Relaxed structures from a DFT study of Sn on Ga's site next to interstitial O in InGaZnO4 (P2/m); Ga and Zn ordered in rows

They can include metastable forms, forms that only their symmetry keeps from distorting, and reference structures, such as a clean host or a free molecule. Many lattices were held, and may come from another functional. Learned potentials proposed many of the starting structures, and made any amorphous part.

A supercell with the defect (23 Ga, 24 In, 97 O, 1 Sn and 24 Zn atoms, net moment 1 μB), relaxed in HSE06:
169
Lattice="-6.6269 -7.6318 8.5523 -6.6422 7.5823 -8.6074 -3.3892 -9.5682 -8.6349" pbc="T T T"
O -9.953 -1.938 -14.955
O -13.316 -5.799 -12.82
O -6.692 -5.794 -12.8
O -8.34 -2.909 -12.826
O -10.003 -0.05 -12.809
O -11.637 -2.953 -12.651
O -8.336 2.818 -12.651
O -10.03 -5.764 -12.639
In -8.331 -4.826 -11.73
In -6.689 -1.961 -11.683
In -9.985 -1.948 -11.721
In -8.335 0.908 -11.664
In -11.656 -4.834 -11.514
O -11.719 -6.864 -10.733
O -6.697 -3.876 -10.693
O -8.355 -1 -10.679
O -8.35 -6.722 -10.559
O -9.812 -3.765 -10.604
O -11.442 -4.705 -9.149
Zn -11.643 -6.804 -8.752
Zn -5.016 -6.699 -8.668
Zn -6.703 -3.847 -8.718
Zn -8.33 -0.985 -8.704
Ga -6.705 -9.588 -8.602
Ga -8.352 -6.742 -8.624
Sn -14.777 -6.628 -8.555
Ga -9.912 -3.821 -8.648
Ga -5.065 -0.968 -8.597
Ga -6.693 1.863 -8.598
O -13.318 -7.988 -8.472
O -6.734 -7.705 -8.414
O -8.367 -4.856 -8.377
O -10.035 -1.961 -8.376
O -6.728 3.728 -8.394
O -9.95 -7.661 -8.33
O -5.03 -4.756 -8.281
O -6.642 -1.923 -8.301
O -8.285 0.936 -8.279
O -12.949 -5.573 -7.905
O -10.235 -4.011 -6.624
O -13.362 -9.697 -6.465
O -6.719 -9.607 -6.461
O -8.368 -6.769 -6.464
O -9.945 -9.572 -6.392
O -14.98 -6.752 -6.447
O -4.949 -6.66 -6.357
O -11.697 -1.017 -6.447
O -5.085 -0.998 -6.428
O -6.712 1.845 -6.418
O -8.34 4.702 -6.448
O -6.667 -3.821 -6.31
O -3.481 -3.821 -6.337
O -8.286 -0.994 -6.339
O -9.911 1.889 -6.324
O -4.935 4.732 -6.277
Ga -14.969 -10.577 -6.198
Ga -8.329 -10.533 -6.187
O -11.53 -6.783 -6.229
O -13.291 -3.745 -6.201
Ga -8.304 0.893 -6.151
Zn -11.654 -10.58 -6.104
Zn -13.24 -7.776 -6.085
Ga -9.94 -7.707 -6.127
Zn -6.658 -7.665 -6.072
Ga -3.344 -7.636 -6.127
Ga -11.819 -4.921 -6.12
Zn -8.413 -4.823 -6.107
Ga -5.045 -4.775 -6.111
Zn -10.025 -2.022 -6.118
Ga -6.67 -1.944 -6.134
Zn -5.023 -10.531 -6.027
Zn -3.379 -1.899 -6.01
Zn -5.01 0.93 -6.027
Zn -6.663 3.77 -5.989
O -8.356 -10.506 -4.254
O -9.957 -7.7 -4.187
O -11.686 -4.846 -4.201
O -5.044 -4.818 -4.17
O -6.656 -1.953 -4.191
O -8.297 0.868 -4.218
O -9.985 -13.405 -4.114
O -11.635 -10.521 -4.127
O -13.3 -7.674 -4.111
O -6.642 -7.649 -4.087
O -8.344 -4.809 -4.122
O -9.968 -2.001 -4.139
O -11.61 0.923 -4.075
O -3.32 -1.892 -4.024
O -4.958 0.939 -4.042
In -8.349 -12.414 -3.189
In -11.667 -12.445 -3.143
In -9.998 -9.576 -3.103
In -6.682 -9.562 -3.108
In -11.652 -6.738 -3.106
In -8.33 -6.721 -3.084
In -5.017 -6.703 -3.051
In -13.318 -3.862 -3.104
In -9.999 -3.883 -3.093
In -6.683 -3.863 -3.098
In -3.364 -3.828 -3.062
In -11.63 -1.02 -3.103
In -8.313 -1.03 -3.119
In -9.937 1.835 -3.142
In -6.634 1.856 -3.066
In -4.999 -0.982 -3.042
In -1.681 -0.951 -2.991
In -3.317 1.889 -3.018
O -11.675 -14.353 -2.101
O -6.8 -11.455 -2.13
O -8.346 -8.64 -2.082
O -10.012 -5.789 -2.092
O -3.377 -5.749 -2.058
O -11.66 -2.938 -2.1
O -5.039 -2.909 -2.065
O -6.679 -0.065 -2.066
O -8.283 -14.292 -1.984
O -10.041 -11.469 -2.032
O -11.665 -8.625 -1.988
O -5.004 -8.609 -1.955
O -13.309 -5.773 -1.983
O -6.685 -5.758 -1.96
O -8.324 -2.935 -1.976
O -9.964 -0.131 -2.014
O -1.69 -2.871 -1.918
O -3.333 -0.007 -1.907
Zn -6.719 -11.416 -0.152
Ga -10.148 -11.396 -0.115
Zn -8.333 -8.619 -0.098
Zn -9.982 -5.777 -0.108
Zn -3.349 -5.727 -0.076
Zn -11.643 -2.961 -0.117
Zn -4.985 -2.891 -0.086
Ga -9.956 -0.222 -0.08
Zn -13.253 -0.042 -0.078
Zn -6.634 -0.036 -0.08
Ga -5.026 -8.606 -0.017
Ga -6.679 -5.774 -0.016
Ga -8.306 -2.956 -0.033
Ga -1.687 -2.87 0.026
O -8.582 -12.264 0.193
O -10.089 -9.556 0.157
O -11.713 -6.733 0.163
O -5.062 -6.727 0.181
O -6.694 -3.897 0.19
O -8.326 -1.094 0.172
O -1.705 -0.987 0.207
O -9.897 -15.229 0.273
O -6.617 -9.529 0.299
O -8.278 -6.682 0.284
O -9.921 -3.841 0.288
O -3.285 -3.799 0.323
O -11.579 -1.041 0.296
O -4.916 -0.954 0.32
O -6.698 -5.783 2.15
O -8.278 -8.557 2.25
O -9.912 -5.731 2.247
O -8.333 -2.949 2.152
O -4.909 -2.85 2.288
Ga -9.94 -3.852 2.44
Zn -8.371 -12.309 2.522
Ga -6.656 -9.487 2.495
Ga -8.302 -6.685 2.469
Zn -4.983 -6.673 2.539
Zn -6.624 -3.849 2.527
Ga -3.288 -3.81 2.49
O -6.67 -9.491 4.44
O -8.299 -6.686 4.413
In -6.63 -5.733 5.539
O -6.64 -7.624 6.548
